Relaxed crystal structures

K2HfO3 (Pnma), relaxed in r2SCAN:
{"group": "Pnma", "cell": {"a": 5.817, "b": 10.4, "c": 6.98}, "sites": [["K", "8d", 0.2659, 0.0864, 0.8859], ["Hf", "4c", 0.2756, 0.75, 0.8395], ["O", "8d", 0.0136, 0.8783, 0.7698], ["O", "4c", 0.3361, 0.75, 0.1074]]}

K2HfO2(O2) (C2/c), relaxed in r2SCAN:
{"group": "C2/c", "cell": {"a": 10.238, "b": 7.975, "c": 5.659, "beta": 93.93}, "sites": [["K", "8f", 0.3347, 0.1366, 0.2929], ["Hf", "4e", 0, 0.0815, 0.25], ["O", "8f", 0.1252, 0.9566, 0.0478], ["O", "8f", 0.0595, 0.3283, 0.177]]}

Rb2HfO2(O2) (C2/c), relaxed in r2SCAN:
{"group": "C2/c", "cell": {"a": 10.68, "b": 8.24, "c": 5.718, "beta": 94.49}, "sites": [["Rb", "8f", 0.3344, 0.1405, 0.285], ["Hf", "4e", 0, 0.0789, 0.25], ["O", "8f", 0.1203, 0.9626, 0.0451], ["O", "8f", 0.0575, 0.3187, 0.1804]]}

Rb2HfO2(O2) (C2/c), relaxed in PBE0:
{"group": "C2/c", "cell": {"a": 10.757, "b": 8.285, "c": 5.742, "beta": 94.77}, "sites": [["Rb", "8f", 0.334, 0.1381, 0.2904], ["Hf", "4e", 0, 0.0778, 0.25], ["O", "8f", 0.1184, 0.9595, 0.0487], ["O", "8f", 0.0569, 0.3169, 0.1849]]}

K2ZrO2(O2) (C2/c), relaxed in r2SCAN:
{"group": "C2/c", "cell": {"a": 10.264, "b": 7.987, "c": 5.714, "beta": 94.19}, "sites": [["K", "8f", 0.3346, 0.1372, 0.2929], ["Zr", "4e", 0, 0.0824, 0.25], ["O", "8f", 0.1261, 0.9592, 0.0461], ["O", "8f", 0.0589, 0.3311, 0.1777]]}

K2ZrO2(O2) (P-1), no spin, relaxed in r2SCAN:
{"group": "P-1", "cell": {"a": 6.433, "b": 6.596, "c": 5.735, "alpha": 93.07, "beta": 95.04, "gamma": 75.98}, "sites": [["K", "2i", 0.1909, 0.4746, 0.3006], ["K", "2i", 0.537, 0.7829, 0.1893], ["Zr", "2i", 0.9224, 0.0837, 0.2466], ["O", "2i", 0.1779, 0.0705, 0.0532], ["O", "2i", 0.9078, 0.8393, 0.4486], ["O", "2i", 0.7631, 0.3942, 0.1541], ["O", "2i", 0.623, 0.3023, 0.2957]]}

K2ZrO2(O2) (P-1), relaxed in r2SCAN:
{"group": "P-1", "cell": {"a": 6.432, "b": 6.597, "c": 5.734, "alpha": 93.05, "beta": 95.04, "gamma": 75.97}, "sites": [["K", "2i", 0.1909, 0.4746, 0.3002], ["K", "2i", 0.5371, 0.7828, 0.1897], ["Zr", "2i", 0.9224, 0.0839, 0.2466], ["O", "2i", 0.1781, 0.0703, 0.053], ["O", "2i", 0.9072, 0.8398, 0.4489], ["O", "2i", 0.7639, 0.3944, 0.1537], ["O", "2i", 0.6234, 0.3033, 0.2958]]}

K2ZrO2(O2) (Pbcn), relaxed in r2SCAN:
{"group": "Pbcn", "cell": {"a": 10.266, "b": 7.887, "c": 5.729}, "sites": [["K", "8d", 0.3321, 0.1424, 0.2091], ["Zr", "4c", 0, 0.084, 0.25], ["O", "8d", 0.1263, 0.9618, 0.026], ["O", "8d", 0.06, 0.335, 0.1737]]}
